Relaxed surfaces of Mg3In4 (Cmmm)

Miller indices refer to the conventional cell with roughly a = 3.2 Å, b = 30.7 Å, c = 3.2 Å. A slab's termination, or an adsorbate's site, needn't be the most stable one. Unless it was free, the lattice is the bulk crystal's, which may come from another functional.

A (170) slab (16 In and 12 Mg atoms), relaxed in r2SCAN:
28
Lattice="3.2106 0 0 0 19.2479 0 0 0 22.4741" pbc="T T F"
In 1.605 11.968 7.124
In 1.605 1.206 7.234
Mg 0 3.894 7.275
In 1.605 6.578 7.259
Mg 0 9.258 7.279
In 1.605 15.058 7.313
Mg 0 17.755 7.267
In 1.605 10.079 9.833
Mg 0 1.978 9.926
In 1.605 4.669 9.902
Mg 0 7.349 9.93
Mg 0 15.853 9.941
In 1.605 18.558 9.891
In 1.605 13.168 9.963
Mg 0 5.356 12.533
In 1.605 8.041 12.511
Mg 0 13.86 12.544
Mg 0 19.231 12.548
In 1.605 2.652 12.583
In 1.605 11.131 12.641
In 1.605 16.541 12.572
In 1.605 0.755 15.24
Mg 0 3.454 15.207
In 1.605 6.151 15.161
Mg 0 11.952 15.195
In 1.605 14.631 15.216
Mg 0 17.315 15.199
In 1.605 9.241 15.35

A (170) slab with Cl added as an adsorbate (1 Cl, 32 In and 24 Mg atoms), relaxed in r2SCAN with the first 28 atoms held:
57
Lattice="6.4212 0 0 0 19.2479 0 0 0 22.4741" pbc="T T F"
In 1.605 11.968 5.874
In 4.816 11.968 5.874
In 1.605 1.206 5.984
In 4.816 1.206 5.984
Mg 0 3.894 6.025
Mg 3.211 3.894 6.025
In 1.605 6.578 6.009
In 4.816 6.578 6.009
Mg 0 9.258 6.029
Mg 3.211 9.258 6.029
Mg 0 17.755 6.017
Mg 3.211 17.755 6.017
In 1.605 15.058 6.063
In 4.816 15.058 6.063
In 1.605 10.079 8.583
In 4.816 10.079 8.583
In 1.605 18.558 8.641
In 4.816 18.558 8.641
Mg 0 1.978 8.676
Mg 3.211 1.978 8.676
In 1.605 4.669 8.652
In 4.816 4.669 8.652
Mg 0 7.349 8.68
Mg 3.211 7.349 8.68
In 1.605 13.168 8.713
In 4.816 13.168 8.713
Mg 0 15.853 8.691
Mg 3.211 15.853 8.691
In 4.816 8.152 11.174
In 1.605 2.674 11.341
Mg 3.226 5.352 11.336
Mg 6.406 5.352 11.336
In 1.605 8.005 11.3
Mg 0.007 13.853 11.301
Mg 3.204 13.853 11.301
In 1.605 16.522 11.306
In 4.816 16.531 11.303
Mg 0.013 19.223 11.28
Mg 3.197 19.223 11.28
In 1.605 11.127 11.418
In 4.816 11.233 11.379
In 4.816 2.664 11.471
In 4.816 6.496 13.817
In 4.816 0.619 13.865
In 1.605 6.111 13.929
In 1.605 0.756 13.99
Mg 0.012 12.032 13.962
Mg 3.199 12.032 13.962
In 1.605 14.665 13.995
In 4.816 14.677 13.979
Mg 0.017 17.312 13.966
Mg 3.194 17.312 13.966
In 1.605 9.253 14.131
In 4.816 9.451 14.09
Mg 0.035 3.432 14.178
Mg 3.175 3.432 14.178
Cl 4.816 3.765 15.931

A (170) slab with Cl added as an adsorbate (1 Cl, 32 In and 24 Mg atoms), relaxed in r2SCAN with the first 28 atoms held:
57
Lattice="6.4212 0 0 0 19.2479 0 0 0 22.4741" pbc="T T F"
In 1.605 11.968 5.874
In 4.816 11.968 5.874
In 1.605 1.206 5.984
In 4.816 1.206 5.984
Mg 0 3.894 6.025
Mg 3.211 3.894 6.025
In 1.605 6.578 6.009
In 4.816 6.578 6.009
Mg 0 9.258 6.029
Mg 3.211 9.258 6.029
Mg 0 17.755 6.017
Mg 3.211 17.755 6.017
In 1.605 15.058 6.063
In 4.816 15.058 6.063
In 1.605 10.079 8.583
In 4.816 10.079 8.583
In 1.605 18.558 8.641
In 4.816 18.558 8.641
Mg 0 1.978 8.676
Mg 3.211 1.978 8.676
In 1.605 4.669 8.652
In 4.816 4.669 8.652
Mg 0 7.349 8.68
Mg 3.211 7.349 8.68
In 1.605 13.168 8.713
In 4.816 13.168 8.713
Mg 0 15.853 8.691
Mg 3.211 15.853 8.691
In 1.602 2.655 11.321
In 4.82 2.655 11.321
Mg 0 5.383 11.286
Mg 3.211 5.381 11.288
In 1.609 8.073 11.265
In 4.812 8.073 11.265
Mg 0 13.846 11.295
Mg 3.211 13.86 11.299
Mg 3.211 19.217 11.305
In 1.607 11.159 11.407
In 4.814 11.159 11.407
In 1.592 16.551 11.362
In 4.829 16.551 11.362
Mg 0 19.185 11.411
In 1.603 6.188 13.904
In 4.818 6.188 13.904
In 1.61 0.812 13.996
In 4.811 0.812 13.996
Mg 0 3.494 13.988
Mg 3.211 3.501 13.983
Mg 0 11.991 13.962
Mg 3.211 11.993 13.958
In 1.609 14.666 13.958
In 4.812 14.666 13.958
Mg 3.211 17.361 13.981
In 1.604 9.266 14.138
In 4.817 9.266 14.138
Mg 0 17.313 14.48
Cl 0 17.818 16.681

A (170) slab (32 In and 24 Mg atoms), relaxed in r2SCAN with the first 28 atoms held:
56
Lattice="6.4212 0 0 0 19.2479 0 0 0 22.4741" pbc="T T F"
In 1.605 11.968 5.874
In 4.816 11.968 5.874
In 1.605 1.206 5.984
In 4.816 1.206 5.984
Mg 0 3.894 6.025
Mg 3.211 3.894 6.025
In 1.605 6.578 6.009
In 4.816 6.578 6.009
Mg 0 9.258 6.029
Mg 3.211 9.258 6.029
Mg 0 17.755 6.017
Mg 3.211 17.755 6.017
In 1.605 15.058 6.063
In 4.816 15.058 6.063
In 1.605 10.079 8.583
In 4.816 10.079 8.583
In 1.605 18.558 8.641
In 4.816 18.558 8.641
Mg 0 1.978 8.676
Mg 3.211 1.978 8.676
In 1.605 4.669 8.652
In 4.816 4.669 8.652
Mg 0 7.349 8.68
Mg 3.211 7.349 8.68
In 1.605 13.168 8.713
In 4.816 13.168 8.713
Mg 0 15.853 8.691
Mg 3.211 15.853 8.691
In 1.605 2.676 11.313
In 4.816 2.681 11.315
Mg 3.213 5.385 11.298
Mg 6.419 5.385 11.298
In 1.605 8.071 11.27
In 4.816 8.071 11.269
Mg 3.212 13.852 11.308
Mg 6.42 13.852 11.308
In 1.605 16.543 11.32
In 4.816 16.543 11.32
Mg 3.214 19.237 11.319
Mg 6.418 19.237 11.319
In 1.605 11.165 11.406
In 4.816 11.164 11.402
In 1.605 6.155 13.909
In 4.816 6.174 13.927
In 1.605 0.757 13.981
In 4.816 0.769 13.991
Mg 0.009 3.45 13.978
Mg 3.202 3.45 13.978
Mg 0 11.981 13.967
Mg 3.21 11.981 13.967
In 1.605 14.656 13.984
In 4.816 14.661 13.98
Mg 0 17.343 13.975
Mg 3.21 17.343 13.975
In 1.605 9.255 14.128
In 4.816 9.254 14.121
